Relaxed structures from a DFT study of HfI4 adsorbed on Si(100)-(2×1), with one Cl on each dimer atom

They can include metastable forms and reference structures, such as a clean host or a free molecule. Learned potentials proposed many of the starting structures, and made any amorphous part.

A slab (Cl8H16HfI4Si56), relaxed in r2SCAN+rVV10 with the first 32 atoms held:
85
Lattice="10.8715 0 0 0 10.8715 0 0 0 32" pbc="T T F"
H 0.805 0.805 5.004
H 6.24 0.804 5
H 1.913 1.913 5.004
H 7.35 1.914 5
H 3.523 3.523 5.004
H 8.958 3.522 5
H 4.63 4.63 5.004
H 10.068 4.632 5
H 0.804 6.24 5
H 6.241 6.241 5.004
H 7.348 7.348 5.004
H 1.914 7.35 5
H 3.522 8.958 5
H 8.959 8.959 5.004
H 4.632 10.068 5
H 10.066 10.066 5.004
Si 0 0 5.927
Si 5.436 0 5.927
Si 2.718 2.718 5.927
Si 8.154 2.718 5.927
Si 0 5.436 5.927
Si 5.436 5.436 5.927
Si 2.718 8.154 5.927
Si 8.154 8.154 5.927
Si 4.077 1.359 7.286
Si 9.513 1.359 7.286
Si 1.359 4.077 7.286
Si 6.795 4.077 7.286
Si 4.077 6.795 7.286
Si 9.513 6.795 7.286
Si 1.359 9.513 7.286
Si 6.795 9.513 7.286
Si 8.132 0.022 8.643
Si 5.457 2.697 8.643
Si 10.85 2.74 8.643
Si 8.176 5.414 8.642
Si 2.697 5.457 8.643
Si 0.022 8.132 8.643
Si 5.414 8.175 8.643
Si 2.74 10.85 8.642
Si 1.361 1.36 9.922
Si 4.077 4.077 9.924
Si 6.795 6.793 9.922
Si 9.512 9.512 9.922
Si 6.794 1.359 10.077
Si 9.512 4.078 10.078
Si 1.359 6.794 10.078
Si 4.076 9.512 10.077
Si 0.002 -0.001 11.241
Si 2.719 2.718 11.247
Si 5.436 5.435 11.248
Si 8.155 8.151 11.243
Si 5.434 0 11.473
Si 8.152 2.72 11.473
Si 0 5.436 11.476
Si 2.718 8.152 11.475
Si 9.579 1.294 12.718
Si 4.012 1.424 12.728
Si 1.424 4.011 12.727
Si 6.728 4.14 12.73
Si 4.142 6.728 12.729
Si 9.447 6.86 12.728
Si 6.858 9.444 12.719
Si 1.292 9.576 12.724
Si 2.212 0.502 13.935
Si 0.503 2.212 13.936
Si 4.931 3.219 13.946
Si 3.221 4.931 13.942
Si 7.651 5.938 13.94
Si 5.941 7.649 13.94
Si 10.364 8.661 13.939
Si 8.652 10.371 13.925
Cl 2.702 0.007 15.873
Cl 8.14 0.02 15.851
Cl 0.006 2.693 15.875
Cl 5.426 2.721 15.882
Cl 2.722 5.432 15.876
Cl 8.145 5.441 15.878
Cl 5.457 8.154 15.877
Cl 10.855 8.174 15.879
I 8.332 2.721 18.857
I 5.079 10.74 18.858
I 9.159 9.336 19.398
Hf 7.453 0.441 19.918
I 7.205 0.729 22.551

A slab (Cl8H16HfI4Si56), relaxed in r2SCAN+rVV10 with the first 32 atoms held:
85
Lattice="10.8715 0 0 0 10.8715 0 0 0 32" pbc="T T F"
H 0.805 0.805 5.004
H 6.24 0.804 5
H 1.913 1.913 5.004
H 7.35 1.914 5
H 3.523 3.523 5.004
H 8.958 3.522 5
H 4.63 4.63 5.004
H 10.068 4.632 5
H 0.804 6.24 5
H 6.241 6.241 5.004
H 7.348 7.348 5.004
H 1.914 7.35 5
H 3.522 8.958 5
H 8.959 8.959 5.004
H 4.632 10.068 5
H 10.066 10.066 5.004
Si 0 0 5.927
Si 5.436 0 5.927
Si 2.718 2.718 5.927
Si 8.154 2.718 5.927
Si 0 5.436 5.927
Si 5.436 5.436 5.927
Si 2.718 8.154 5.927
Si 8.154 8.154 5.927
Si 4.077 1.359 7.286
Si 9.513 1.359 7.286
Si 1.359 4.077 7.286
Si 6.795 4.077 7.286
Si 4.077 6.795 7.286
Si 9.513 6.795 7.286
Si 1.359 9.513 7.286
Si 6.795 9.513 7.286
Si 8.139 0.014 8.641
Si 5.448 2.704 8.641
Si 10.85 2.751 8.645
Si 8.188 5.414 8.643
Si 2.686 5.457 8.646
Si 0.024 8.12 8.644
Si 5.421 8.169 8.641
Si 2.731 10.859 8.64
Si 1.358 1.378 9.926
Si 4.055 4.075 9.93
Si 6.814 6.793 9.922
Si 9.514 9.492 9.923
Si 6.808 1.375 10.052
Si 9.545 4.11 10.094
Si 1.331 6.765 10.096
Si 4.057 9.498 10.051
Si 5.439 5.434 11.22
Si 0.001 10.868 11.219
Si 2.681 2.75 11.284
Si 8.182 8.125 11.272
Si 5.429 0.001 11.395
Si 8.177 2.745 11.441
Si 2.689 8.134 11.452
Si -0.001 5.443 11.588
Si 6.833 9.466 12.64
Si 9.585 1.311 12.676
Si 4.025 1.401 12.653
Si 6.755 4.157 12.692
Si 4.133 6.727 12.687
Si 1.278 9.563 12.702
Si 1.414 3.997 12.896
Si 9.438 6.884 12.877
Si 2.285 0.439 13.89
Si 5.01 3.138 13.873
Si 3.359 4.876 13.919
Si 5.885 7.724 13.882
Si 8.564 10.445 13.864
Si 0.529 2.07 13.972
Si 7.532 5.98 13.974
Si 10.31 8.809 13.975
I 0.116 5.482 15.578
Cl 7.942 0.077 15.756
Cl 5.479 2.566 15.789
Cl 5.397 8.327 15.786
Cl 2.869 10.823 15.8
Cl 10.863 2.044 15.965
Cl 3.532 5.417 15.974
Cl 7.569 5.491 15.978
Cl 10.758 8.876 15.99
Hf 1.472 5.362 17.947
I 2.718 3.134 18.751
I 2.696 7.6 18.756
I 10.152 5.333 19.473

A slab (Cl8H16HfI4Si56), relaxed in r2SCAN+rVV10 with the first 32 atoms held:
85
Lattice="10.8715 0 0 0 10.8715 0 0 0 32" pbc="T T F"
H 0.805 0.805 5.004
H 6.24 0.804 5
H 1.913 1.913 5.004
H 7.35 1.914 5
H 3.523 3.523 5.004
H 8.958 3.522 5
H 4.63 4.63 5.004
H 10.068 4.632 5
H 0.804 6.24 5
H 6.241 6.241 5.004
H 7.348 7.348 5.004
H 1.914 7.35 5
H 3.522 8.958 5
H 8.959 8.959 5.004
H 4.632 10.068 5
H 10.066 10.066 5.004
Si 0 0 5.927
Si 5.436 0 5.927
Si 2.718 2.718 5.927
Si 8.154 2.718 5.927
Si 0 5.436 5.927
Si 5.436 5.436 5.927
Si 2.718 8.154 5.927
Si 8.154 8.154 5.927
Si 4.077 1.359 7.286
Si 9.513 1.359 7.286
Si 1.359 4.077 7.286
Si 6.795 4.077 7.286
Si 4.077 6.795 7.286
Si 9.513 6.795 7.286
Si 1.359 9.513 7.286
Si 6.795 9.513 7.286
Si 8.132 0.022 8.643
Si 5.456 2.698 8.644
Si 10.85 2.74 8.644
Si 8.177 5.415 8.64
Si 2.696 5.458 8.644
Si 0.023 8.131 8.643
Si 5.414 8.176 8.644
Si 2.739 10.849 8.64
Si 1.359 1.355 9.92
Si 4.075 4.079 9.927
Si 6.799 6.795 9.92
Si 9.514 9.512 9.921
Si 6.794 1.36 10.075
Si 9.514 4.082 10.077
Si 1.36 6.794 10.08
Si 4.072 9.512 10.077
Si 2.713 2.714 11.243
Si 5.44 5.441 11.243
Si 8.158 8.153 11.243
Si 0.001 10.868 11.244
Si 5.431 0.002 11.469
Si 8.153 2.724 11.468
Si 0.001 5.439 11.48
Si 2.716 8.153 11.48
Si 9.579 1.3 12.712
Si 4.009 1.425 12.724
Si 1.422 4.006 12.727
Si 6.73 4.145 12.724
Si 4.149 6.732 12.727
Si 9.451 6.866 12.734
Si 6.855 9.447 12.712
Si 1.288 9.576 12.735
Si 2.216 0.5 13.94
Si 0.5 2.206 13.943
Si 4.934 3.22 13.937
Si 3.224 4.931 13.923
Si 7.654 5.939 13.938
Si 5.948 7.655 13.942
Si 10.345 8.681 13.948
Si 8.638 10.388 13.921
Cl 8.124 0.029 15.847
Cl 5.437 2.719 15.869
Cl 10.848 2.651 15.884
Cl 8.162 5.433 15.87
Cl 5.502 8.175 15.883
Cl 10.761 8.264 15.92
Cl 2.722 10.866 15.87
I 2.585 5.559 16.204
Cl 2.931 2.367 18.74
I 5.784 5.267 19.113
I 1.522 6.01 19.945
Hf 3.501 4.206 19.986
I 3.844 3.406 22.503
